Relaxed structures: P63/mcm Zr5Ge3(10-10) on F-43m GaN(110)

1 cell of Zr5Ge3(10-10) on 3 of GaN(110), with [0001] along [1-1-2]; the film is strained by −1.6% and −3.4% in the plane and +1.8% along its normal. The learned potential PET-MAD placed the film on the substrate, for up to three pairs of terminations. DFT then relaxed up to 6 Å on each side of the interface, with the rest of the substrate held and the rest of the film rigid, and the same atoms of each slab alone.

The interface (36 Ga, 12 Ge, 36 N and 20 Zr atoms), relaxed in r2SCAN+rVV10:
104
Lattice="3.1795 4.4965 0 -6.359 4.4965 0 0 0 44.8" pbc="T T F"
N -3.177 3.362 6.617
N 0.003 3.362 6.617
N -3.177 7.858 6.617
Ga -1.588 2.466 6.846
Ga 1.592 2.466 6.846
Ga -1.588 6.962 6.846
Ga 0.002 0.015 8.175
Ga -3.177 4.512 8.175
Ga 0.002 4.512 8.175
N -4.768 5.612 8.215
N -1.588 5.612 8.215
N 1.591 5.612 8.215
Ga -1.589 2.258 9.827
Ga 1.591 2.258 9.827
N -3.179 3.382 9.8
N 0.001 3.382 9.8
Ga -1.589 6.754 9.827
N -3.179 7.878 9.8
Ga 0 0 11.393
N -1.59 1.124 11.393
Ga -3.179 4.497 11.393
Ga 0 4.497 11.393
N -4.769 5.621 11.393
N -1.59 5.621 11.393
Ga -1.59 2.248 12.983
Ga 1.59 2.248 12.983
N -3.179 3.372 12.983
N 0 3.372 12.983
Ga -1.59 6.745 12.983
N -3.179 7.869 12.983
Ga 0 0 14.572
N -1.59 1.124 14.572
Ga -3.179 4.497 14.572
Ga 0 4.497 14.572
N -4.769 5.621 14.572
N -1.59 5.621 14.572
Ga -1.59 2.248 16.162
Ga 1.59 2.248 16.162
N -3.179 3.372 16.162
N 0 3.372 16.162
Ga -1.59 6.745 16.162
N -3.179 7.869 16.162
Ga 0 0 17.752
N -1.59 1.124 17.752
Ga -3.179 4.497 17.752
Ga 0 4.497 17.752
N -4.769 5.621 17.752
N -1.59 5.621 17.752
Ga 1.586 2.25 19.346
N -3.179 3.36 19.311
N -0.002 3.371 19.343
Ga -1.592 6.748 19.33
N -3.182 7.869 19.337
Ga -1.588 2.24 19.358
Ga -6.356 4.494 20.927
Ga -3.186 4.51 20.86
Ga -0.004 4.494 20.932
N -4.777 5.626 20.939
N -1.594 5.611 20.907
N 1.594 5.612 20.974
N -3.171 3.322 22.368
N -0.01 3.385 22.523
Ga -1.596 6.712 22.501
N -3.188 7.845 22.487
Ga -1.572 2.219 22.592
Ga 1.57 2.232 22.573
Ga -3.23 4.31 23.958
Ga -0.038 4.396 24.197
N -4.789 5.609 24.155
N -1.525 5.773 24.183
Ga -3.119 8.764 24.177
N -1.603 1.401 24.419
Zr -3.061 2.339 25.854
Zr -3.098 5.977 25.872
Zr 0.151 1.951 26.039
Zr 1.667 4.249 26.42
Ge -5.075 3.985 26.92
Ge -1.125 4.292 26.931
Ge -1.86 1.741 28.358
Ge -4.253 6.684 28.353
Zr -1.46 6.411 28.757
Zr -3.095 4.193 28.852
Zr 0.11 0.246 29.378
Zr 0.119 3.644 29.396
Zr -2.237 1.903 31.14
Ge -4.572 3.555 31.141
Ge -1.584 4.815 31.14
Zr -3.917 6.463 31.142
Zr 0.128 0.234 32.962
Zr 0.076 3.638 32.962
Zr -3.077 4.183 33.485
Zr -1.486 6.431 33.487
Ge -1.923 1.68 33.899
Ge -4.231 6.687 33.899
Ge -5.099 3.928 35.484
Ge -1.055 4.44 35.482
Zr 0.102 1.935 35.873
Zr 1.692 4.183 35.874
Zr -3.068 2.487 36.459
Zr -3.089 5.875 36.46
Ge -1.43 1.336 38.224
Ge 1.637 2.54 38.225
Zr -0.63 4.14 38.156
Zr -5.527 4.232 38.158

The strained slab of P63/mcm Zr5Ge3(10-10) alone (12 Ge and 20 Zr atoms), relaxed in r2SCAN+rVV10:
32
Lattice="3.1795 4.4965 0 -6.359 4.4965 0 0 0 25.6" pbc="T T F"
Zr -2.973 2.429 6.671
Zr -3.212 5.968 6.671
Zr 0.087 1.949 7.092
Zr 1.677 4.198 7.093
Ge -5.093 3.927 7.398
Ge -1.092 4.47 7.399
Ge -1.923 1.685 9.118
Ge -4.262 6.711 9.119
Zr -3.092 4.198 9.479
Zr -1.503 6.447 9.479
Zr 0.13 0.233 10.02
Zr 0.044 3.667 10.019
Zr -2.252 1.918 11.837
Ge -4.587 3.569 11.837
Ge -1.599 4.829 11.837
Zr -3.932 6.477 11.838
Zr 0.113 0.248 13.659
Zr 0.061 3.652 13.658
Zr -3.092 4.197 14.181
Zr -1.501 6.445 14.183
Ge -1.938 1.694 14.595
Ge -4.246 6.701 14.595
Ge -5.114 3.942 16.18
Ge -1.07 4.454 16.178
Zr 0.087 1.949 16.569
Zr 1.678 4.197 16.57
Zr -3.083 2.501 17.156
Zr -3.104 5.889 17.156
Ge -1.445 1.351 18.921
Ge 1.622 2.554 18.921
Zr -5.541 4.246 18.854
Zr -0.645 4.154 18.852

The interface (36 Ga, 12 Ge, 36 N and 20 Zr atoms), relaxed in r2SCAN+rVV10:
104
Lattice="3.1795 4.4965 0 -6.359 4.4965 0 0 0 44.8" pbc="T T F"
N -3.177 3.362 6.503
N 0.003 3.362 6.503
N -3.177 7.858 6.503
Ga -1.588 2.466 6.731
Ga 1.592 2.466 6.731
Ga -1.588 6.962 6.731
Ga 0.002 0.015 8.061
Ga -3.177 4.512 8.061
Ga 0.002 4.512 8.061
N -4.768 5.612 8.101
N -1.588 5.612 8.101
N 1.591 5.612 8.101
Ga -1.589 2.258 9.712
Ga 1.591 2.258 9.712
N -3.179 3.382 9.685
N 0.001 3.382 9.685
Ga -1.589 6.754 9.712
N -3.179 7.878 9.685
Ga 0 0 11.278
N -1.59 1.124 11.278
Ga -3.179 4.497 11.278
Ga 0 4.497 11.278
N -4.769 5.621 11.278
N -1.59 5.621 11.278
Ga -1.59 2.248 12.868
Ga 1.59 2.248 12.868
N -3.179 3.372 12.868
N 0 3.372 12.868
Ga -1.59 6.745 12.868
N -3.179 7.869 12.868
Ga 0 0 14.458
N -1.59 1.124 14.458
Ga -3.179 4.497 14.458
Ga 0 4.497 14.458
N -4.769 5.621 14.458
N -1.59 5.621 14.458
Ga -1.59 2.248 16.048
Ga 1.59 2.248 16.048
N -3.179 3.372 16.048
N 0 3.372 16.048
Ga -1.59 6.745 16.048
N -3.179 7.869 16.048
Ga 0 0 17.637
N -1.59 1.124 17.637
Ga -3.179 4.497 17.637
Ga 0 4.497 17.637
N -4.769 5.621 17.637
N -1.59 5.621 17.637
Ga -1.589 2.239 19.232
Ga 1.59 2.252 19.217
N -3.172 3.368 19.223
N -0.006 3.368 19.216
Ga -1.588 6.749 19.228
N -3.179 7.869 19.222
Ga -6.351 4.499 20.808
Ga -3.167 4.509 20.794
Ga -0.016 4.491 20.802
N -4.758 5.614 20.787
N -1.586 5.64 20.828
N 1.579 5.598 20.818
N -0.016 3.295 22.329
Ga -1.611 2.204 22.428
N -3.159 3.387 22.394
Ga -4.757 6.748 22.37
Ga -1.574 6.771 22.438
N -3.179 7.883 22.405
Ga 0.03 4.317 23.936
Ga -3.178 4.622 23.893
N -4.797 5.657 23.914
Ga -0.054 0.059 23.979
N -1.42 5.612 23.979
N 1.466 5.603 24.054
Zr -2.998 2.416 25.564
Ge -2.655 7.592 25.896
Ge -0.233 2.787 25.968
Zr -1.666 5.04 26.137
Zr -4.629 5.585 26.092
Zr 1.674 4.612 26.811
Ge -3.208 4.507 28.414
Ge -0.144 5.87 28.407
Zr -0.828 2.908 28.534
Zr -2.521 7.42 28.53
Zr -4.874 5.726 30.232
Zr 1.449 4.659 30.284
Zr -3.296 2.942 30.803
Zr -1.707 5.191 30.802
Ge -0.549 2.688 31.217
Ge -2.865 7.698 31.218
Ge -3.73 4.935 32.803
Ge 0.313 5.45 32.803
Zr -0.117 0.695 33.219
Zr 1.472 2.944 33.219
Zr -1.68 3.484 33.748
Zr -1.739 6.897 33.75
Zr -4 5.123 35.53
Zr 0.579 5.257 35.532
Ge -0.016 2.31 35.585
Ge -3.403 8.075 35.584
Zr -1.684 3.489 37.434
Zr -1.738 6.897 37.433
Zr -0.123 0.698 37.939
Zr 1.468 2.941 37.941
Ge -3.746 4.94 38.289
Ge 0.321 5.44 38.292

The strained slab of P63/mcm Zr5Ge3(10-10) alone (12 Ge and 20 Zr atoms), relaxed in r2SCAN+rVV10:
32
Lattice="3.1795 4.4965 0 -6.359 4.4965 0 0 0 25.6" pbc="T T F"
Ge -0.462 2.64 6.495
Ge -2.727 7.614 6.494
Zr -3.185 2.879 6.907
Zr -1.594 5.127 6.907
Zr 1.57 4.576 7.39
Zr -4.758 5.678 7.389
Ge -3.103 4.508 9.234
Ge -0.084 5.747 9.234
Zr -0.736 2.834 9.276
Zr -2.452 7.42 9.276
Zr 1.553 4.589 11.083
Zr -4.741 5.667 11.083
Zr -3.182 2.879 11.594
Zr -1.594 5.127 11.592
Ge -0.436 2.624 12.008
Ge -2.752 7.634 12.009
Ge -3.616 4.871 13.593
Ge 0.426 5.386 13.593
Zr -0.004 0.631 14.01
Zr 1.585 2.88 14.01
Zr -1.567 3.42 14.539
Zr -1.626 6.833 14.541
Zr -3.887 5.059 16.321
Zr 0.692 5.193 16.322
Ge 0.097 2.246 16.376
Ge -3.29 8.012 16.375
Zr -1.571 3.425 18.225
Zr -1.625 6.833 18.223
Zr -0.01 0.634 18.73
Zr 1.581 2.877 18.731
Ge -3.633 4.876 19.079
Ge 0.434 5.376 19.083

The interface (36 Ga, 12 Ge, 36 N and 20 Zr atoms), relaxed in r2SCAN+rVV10:
104
Lattice="3.1795 4.4965 0 -6.359 4.4965 0 0 0 44.8" pbc="T T F"
N -3.177 3.362 6.523
N 0.003 3.362 6.523
N -3.177 7.858 6.523
Ga -1.588 2.466 6.751
Ga 1.592 2.466 6.751
Ga -1.588 6.962 6.751
Ga 0.002 0.015 8.081
Ga -3.177 4.512 8.081
Ga 0.002 4.512 8.081
N -4.768 5.612 8.121
N -1.588 5.612 8.121
N 1.591 5.612 8.121
Ga -1.589 2.258 9.733
Ga 1.591 2.258 9.733
N -3.179 3.382 9.705
N 0.001 3.382 9.705
Ga -1.589 6.754 9.733
N -3.179 7.878 9.705
Ga 0 0 11.299
N -1.59 1.124 11.299
Ga -3.179 4.497 11.299
Ga 0 4.497 11.299
N -4.769 5.621 11.299
N -1.59 5.621 11.299
Ga -1.59 2.248 12.888
Ga 1.59 2.248 12.888
N -3.179 3.372 12.888
N 0 3.372 12.888
Ga -1.59 6.745 12.888
N -3.179 7.869 12.888
Ga 0 0 14.478
N -1.59 1.124 14.478
Ga -3.179 4.497 14.478
Ga 0 4.497 14.478
N -4.769 5.621 14.478
N -1.59 5.621 14.478
Ga -1.59 2.248 16.068
Ga 1.59 2.248 16.068
N -3.179 3.372 16.068
N 0 3.372 16.068
Ga -1.59 6.745 16.068
N -3.179 7.869 16.068
Ga 0 0 17.657
N -1.59 1.124 17.657
Ga -3.179 4.497 17.657
Ga 0 4.497 17.657
N -4.769 5.621 17.657
N -1.59 5.621 17.657
Ga -1.599 2.244 19.236
Ga 1.59 2.248 19.238
N -0.009 3.357 19.22
N -3.18 7.867 19.247
N -3.173 3.385 19.266
Ga -1.584 6.752 19.256
Ga -0.001 0.004 20.826
Ga -0.024 4.484 20.788
N -4.763 5.613 20.815
N 1.564 5.59 20.802
Ga -3.163 4.524 20.864
N -1.577 5.657 20.864
N -0.027 3.235 22.292
Ga -1.684 2.217 22.383
Ga -4.734 6.715 22.404
N -3.187 7.889 22.444
N -3.167 3.449 22.487
Ga -1.56 6.791 22.501
Ga -0.08 4.31 23.812
N 1.384 5.602 23.94
Ga -0.086 0.112 23.95
N -4.743 5.624 23.994
N -1.466 5.666 24.045
Ga -3.043 4.522 24.186
Zr 0.117 6.167 25.746
Ge -0.515 3.263 26.049
Zr -4.648 6.063 26.039
Ge 2.428 4.304 26.242
Zr -2.27 4.401 27.76
Zr -2.3 7.795 28.012
Zr -0.673 1.609 28.318
Zr 0.89 3.864 28.412
Ge -0.225 6.348 28.712
Ge -4.291 5.838 28.83
Ge -1.141 3.578 30.366
Ge -3.44 8.618 30.413
Zr -3.864 3.838 30.805
Zr -2.257 6.091 30.791
Zr 0.923 2.144 31.323
Zr 0.872 5.552 31.326
Zr -1.44 3.819 33.146
Ge -3.775 5.471 33.146
Ge -0.787 6.73 33.146
Zr -3.12 8.379 33.147
Zr 0.925 2.147 34.928
Zr 0.871 5.555 34.924
Zr -3.87 3.852 35.516
Zr -2.282 6.1 35.515
Ge -1.104 3.582 35.865
Ge 2.901 4.123 35.863
Ge -4.311 5.852 37.566
Ge -0.246 6.35 37.557
Zr -0.691 1.602 37.895
Zr 0.897 3.85 37.896
Zr -2.212 4.364 38.303
Zr -2.35 7.836 38.3

The strained slab of P63/mcm Zr5Ge3(10-10) alone (12 Ge and 20 Zr atoms), relaxed in r2SCAN+rVV10:
32
Lattice="3.1795 4.4965 0 -6.359 4.4965 0 0 0 25.6" pbc="T T F"
Ge -0.6 3.179 6.654
Ge 2.381 4.444 6.654
Zr -4.687 6.069 6.755
Zr 0.108 6.05 6.755
Zr -2.271 4.36 8.44
Zr -2.309 7.759 8.44
Zr -0.7 1.563 9.015
Zr 0.889 3.811 9.015
Ge -4.31 5.802 9.426
Ge -0.27 6.317 9.426
Ge -1.138 3.558 10.998
Ge -3.443 8.561 10.999
Zr -3.88 3.812 11.419
Zr -2.29 6.06 11.42
Zr 0.915 2.107 11.941
Zr 0.864 5.514 11.944
Zr -1.449 3.781 13.764
Ge -3.784 5.433 13.764
Ge -0.795 6.692 13.764
Zr -3.128 8.341 13.765
Zr 0.917 2.109 15.546
Zr 0.862 5.517 15.541
Zr -3.879 3.814 16.134
Zr -2.29 6.062 16.132
Ge -1.113 3.544 16.483
Ge -3.466 8.581 16.481
Ge -4.319 5.814 18.184
Ge -0.254 6.312 18.175
Zr -0.699 1.564 18.513
Zr 0.889 3.812 18.514
Zr -2.22 4.327 18.921
Zr -2.358 7.798 18.918
